Relaxed structures: P-3m1 SnS2(0001) on R-3m Bi2Se3(0001)

9 cells of SnS2(0001) on 7 of Bi2Se3(0001), with [2-1-10] along [41-50]; the film is strained by −0.2% and −0.2% in the plane and +0.6% along its normal. The learned potential PET-MAD placed the film on the substrate, for up to three pairs of terminations. DFT then relaxed up to 6 Å on each side of the interface, with the rest of the substrate held and the rest of the film rigid, and the same atoms of each slab alone.

The interface (42 Bi, 72 S, 63 Se and 36 Sn atoms), relaxed in r2SCAN+rVV10:
213
Lattice="-2.0738 10.7757 0 -8.2951 -7.1838 0 0 0 64" pbc="T T F"
Se -8.287 -7.177 6.809
Se -6.213 -3.585 6.809
Se -8.287 0.007 6.809
Se -4.139 0.007 6.809
Se -6.213 3.599 6.809
Se -2.066 3.599 6.809
Se -4.139 7.191 6.809
Bi -8.289 -2.388 8.348
Bi -4.141 -2.388 8.348
Bi -6.215 1.204 8.348
Bi -2.067 1.204 8.348
Bi -8.289 4.795 8.348
Bi -4.141 4.795 8.348
Bi -2.067 8.387 8.348
Se -8.29 -4.786 10.284
Se -6.216 -1.194 10.284
Se -2.069 -1.194 10.284
Se -8.29 2.398 10.284
Se -4.143 2.398 10.284
Se -6.216 5.99 10.284
Se -2.069 5.99 10.284
Bi -6.221 -3.592 12.204
Bi -8.295 0 12.204
Bi -4.148 0 12.204
Bi 0 0 12.204
Bi -6.221 3.592 12.204
Bi -2.074 3.592 12.204
Bi -4.148 7.184 12.204
Se -8.295 -2.395 13.762
Se -4.148 -2.395 13.762
Se -6.221 1.197 13.762
Se -2.074 1.197 13.762
Se -8.295 4.789 13.762
Se -4.148 4.789 13.762
Se -2.074 8.381 13.762
Se -8.295 -4.789 16.509
Se -6.221 -1.197 16.509
Se -2.074 -1.197 16.509
Se -8.295 2.395 16.509
Se -4.148 2.395 16.509
Se -6.221 5.986 16.509
Se -2.074 5.986 16.509
Bi -6.221 -3.592 18.068
Bi -8.295 0 18.068
Bi -4.148 0 18.068
Bi 0 0 18.068
Bi -6.221 3.592 18.068
Bi -2.074 3.592 18.068
Bi -4.148 7.184 18.068
Se -8.295 -2.395 20.003
Se -4.148 -2.395 20.003
Se -6.221 1.197 20.003
Se -2.074 1.197 20.003
Se -8.295 4.789 20.003
Se -4.148 4.789 20.003
Se -2.074 8.381 20.003
Bi -8.295 -4.789 21.939
Bi -6.221 -1.197 21.939
Bi -2.074 -1.197 21.939
Bi -8.295 2.395 21.939
Bi -4.148 2.395 21.939
Bi -6.221 5.986 21.939
Bi -2.074 5.986 21.939
Se -6.221 -3.592 23.497
Se -8.295 0 23.497
Se -4.148 0 23.497
Se 0 0 23.497
Se -6.221 3.592 23.497
Se -2.074 3.592 23.497
Se -4.148 7.184 23.497
Se -8.295 -2.395 26.244
Se -4.148 -2.395 26.244
Se -6.221 1.197 26.244
Se -2.074 1.197 26.244
Se -8.295 4.789 26.244
Se -4.148 4.789 26.244
Se -2.074 8.381 26.244
Bi -8.295 -4.789 27.803
Bi -6.221 -1.197 27.803
Bi -2.074 -1.197 27.803
Bi -8.295 2.395 27.803
Bi -4.148 2.395 27.803
Bi -6.221 5.986 27.803
Bi -2.074 5.986 27.803
Se -8.293 -7.178 29.738
Se -6.217 -3.596 29.741
Se -8.296 -0.002 29.713
Se -4.148 -0.003 29.743
Se -6.228 3.59 29.743
Se -2.076 3.593 29.723
Se -4.146 7.181 29.723
Bi -6.235 1.192 31.647
Bi -2.072 1.202 31.639
Bi -8.302 -2.397 31.656
Bi -4.147 -2.406 31.65
Bi -8.297 4.788 31.678
Bi -4.152 4.794 31.658
Bi -2.068 8.375 31.653
Se -8.303 -4.768 33.207
Se -6.221 -1.226 33.189
Se -2.05 -1.189 33.175
Se -8.305 2.385 33.214
Se -4.175 2.394 33.174
Se -6.212 5.977 33.217
Se -2.075 5.988 33.217
S -5.537 -3.781 36.437
S -8.974 -2.608 36.431
S -9.679 1.001 36.431
S -6.888 3.397 36.437
S -4.151 5.785 36.432
S -8.297 -6.215 36.45
S -2.791 -1.394 36.488
S -6.199 -0.172 36.473
S -3.43 2.173 36.487
Sn -6.912 -2.191 37.907
Sn -7.599 1.403 37.91
Sn -1.369 2.588 37.928
Sn -4.826 3.793 37.916
Sn -8.289 4.986 37.896
Sn -2.068 6.183 37.881
Sn -5.533 7.379 37.921
Sn -2.763 9.768 37.927
Sn -4.143 0.201 37.981
S -7.593 -4.197 39.375
S -4.853 -1.812 39.403
S -8.3 -0.6 39.365
S -2.05 0.594 39.412
S -5.534 1.817 39.402
S -8.971 2.993 39.375
S -2.754 4.204 39.374
S -6.223 5.389 39.375
S -3.446 7.768 39.376
S -8.292 -6.189 42.409
S -5.527 -3.794 42.409
S -8.983 -2.597 42.409
S -2.762 -1.4 42.409
S -6.218 -0.202 42.409
S -9.675 0.995 42.409
S -3.453 2.192 42.409
S -6.91 3.39 42.409
S -4.145 5.784 42.409
Sn -6.91 -2.199 43.876
Sn -4.145 0.196 43.876
Sn -7.602 1.393 43.876
Sn -1.38 2.59 43.876
Sn -4.837 3.787 43.876
Sn -8.293 4.985 43.876
Sn -2.072 6.182 43.876
Sn -5.528 7.379 43.876
Sn -2.763 9.774 43.876
S -7.602 -4.195 45.342
S -4.837 -1.801 45.342
S -8.294 -0.603 45.342
S -2.072 0.594 45.342
S -5.529 1.791 45.342
S -8.985 2.988 45.342
S -2.764 4.186 45.342
S -6.22 5.383 45.342
S -3.455 7.778 45.342
S -8.292 -6.189 48.373
S -5.527 -3.794 48.373
S -8.983 -2.597 48.373
S -2.762 -1.4 48.373
S -6.218 -0.202 48.373
S -9.675 0.995 48.373
S -3.453 2.192 48.373
S -6.91 3.39 48.373
S -4.145 5.784 48.373
Sn -6.91 -2.199 49.84
Sn -4.145 0.196 49.84
Sn -7.602 1.393 49.84
Sn -1.38 2.59 49.84
Sn -4.837 3.787 49.84
Sn -8.293 4.985 49.84
Sn -2.072 6.182 49.84
Sn -5.528 7.379 49.84
Sn -2.763 9.774 49.84
S -7.602 -4.195 51.307
S -4.837 -1.801 51.307
S -8.294 -0.603 51.307
S -2.072 0.594 51.307
S -5.529 1.791 51.307
S -8.985 2.988 51.307
S -2.764 4.186 51.307
S -6.22 5.383 51.307
S -3.455 7.778 51.307
S -8.293 -6.189 54.317
S -5.528 -3.794 54.317
S -8.985 -2.597 54.317
S -2.763 -1.4 54.317
S -6.219 -0.202 54.317
S -9.676 0.995 54.317
S -3.454 2.192 54.317
S -6.911 3.39 54.317
S -4.146 5.784 54.317
Sn -6.909 -2.198 55.782
Sn -4.144 0.197 55.782
Sn -7.6 1.394 55.782
Sn -1.379 2.591 55.782
Sn -4.835 3.789 55.782
Sn -8.291 4.986 55.782
Sn -2.07 6.183 55.782
Sn -5.526 7.381 55.782
Sn -2.761 9.775 55.782
S -7.6 -4.194 57.248
S -4.835 -1.8 57.248
S -8.291 -0.603 57.248
S -2.07 0.595 57.248
S -5.527 1.792 57.248
S -8.983 2.989 57.248
S -2.761 4.187 57.248
S -6.218 5.384 57.248
S -3.453 7.779 57.248

The strained slab of P-3m1 SnS2(0001) alone (72 S and 36 Sn atoms), relaxed in r2SCAN+rVV10:
108
Lattice="-2.0738 10.7757 0 -8.2951 -7.1838 0 0 0 34.56" pbc="T T F"
S -8.29 -6.187 6.892
S -5.525 -3.791 6.891
S -8.982 -2.595 6.892
S -2.76 -1.398 6.892
S -6.216 -0.201 6.892
S -9.675 0.996 6.893
S -3.452 2.193 6.893
S -6.909 3.391 6.891
S -4.143 5.786 6.891
Sn -6.907 -2.196 8.358
Sn -4.142 0.198 8.359
Sn -7.598 1.396 8.358
Sn -1.377 2.594 8.358
Sn -4.834 3.791 8.358
Sn -8.289 4.989 8.358
Sn -2.069 6.186 8.358
Sn -5.524 7.383 8.358
Sn -2.76 9.778 8.358
S -7.6 -4.193 9.824
S -4.836 -1.798 9.826
S -8.291 -0.601 9.823
S -2.07 0.598 9.825
S -5.526 1.794 9.824
S -8.982 2.992 9.823
S -2.762 4.189 9.824
S -6.217 5.387 9.825
S -3.452 7.78 9.825
S -8.293 -6.193 12.829
S -5.528 -3.798 12.829
S -8.984 -2.601 12.829
S -2.763 -1.404 12.829
S -6.219 -0.207 12.829
S -9.675 0.991 12.829
S -3.454 2.188 12.829
S -6.91 3.385 12.829
S -4.145 5.78 12.829
Sn -6.911 -2.203 14.296
Sn -4.146 0.191 14.296
Sn -7.602 1.389 14.296
Sn -1.381 2.586 14.296
Sn -4.837 3.783 14.296
Sn -8.293 4.981 14.296
Sn -2.072 6.178 14.296
Sn -5.528 7.375 14.296
Sn -2.763 9.77 14.296
S -7.603 -4.2 15.762
S -4.838 -1.805 15.762
S -8.294 -0.608 15.762
S -2.073 0.59 15.762
S -5.529 1.787 15.762
S -8.985 2.984 15.762
S -2.764 4.181 15.762
S -6.22 5.379 15.762
S -3.455 7.773 15.762
S -8.293 -6.193 18.793
S -5.528 -3.798 18.793
S -8.984 -2.601 18.793
S -2.763 -1.404 18.793
S -6.219 -0.207 18.793
S -9.675 0.991 18.793
S -3.454 2.188 18.793
S -6.91 3.385 18.793
S -4.145 5.78 18.793
Sn -6.911 -2.203 20.26
Sn -4.146 0.191 20.26
Sn -7.602 1.389 20.26
Sn -1.381 2.586 20.26
Sn -4.837 3.783 20.26
Sn -8.293 4.981 20.26
Sn -2.072 6.178 20.26
Sn -5.528 7.375 20.26
Sn -2.763 9.77 20.26
S -7.603 -4.2 21.727
S -4.838 -1.805 21.727
S -8.294 -0.608 21.727
S -2.073 0.59 21.727
S -5.529 1.787 21.727
S -8.985 2.984 21.727
S -2.764 4.181 21.727
S -6.22 5.379 21.727
S -3.455 7.773 21.727
S -8.294 -6.193 24.737
S -5.529 -3.798 24.737
S -8.985 -2.601 24.737
S -2.764 -1.404 24.737
S -6.22 -0.206 24.737
S -9.676 0.991 24.737
S -3.455 2.188 24.737
S -6.911 3.385 24.737
S -4.146 5.78 24.737
Sn -6.909 -2.202 26.203
Sn -4.144 0.193 26.203
Sn -7.6 1.39 26.203
Sn -1.379 2.587 26.203
Sn -4.835 3.784 26.203
Sn -8.292 4.982 26.203
Sn -2.07 6.179 26.203
Sn -5.527 7.376 26.203
Sn -2.762 9.771 26.203
S -7.601 -4.199 27.669
S -4.836 -1.804 27.669
S -8.292 -0.607 27.669
S -2.071 0.59 27.669
S -5.527 1.788 27.669
S -8.983 2.985 27.669
S -2.762 4.182 27.669
S -6.218 5.38 27.669
S -3.453 7.774 27.669
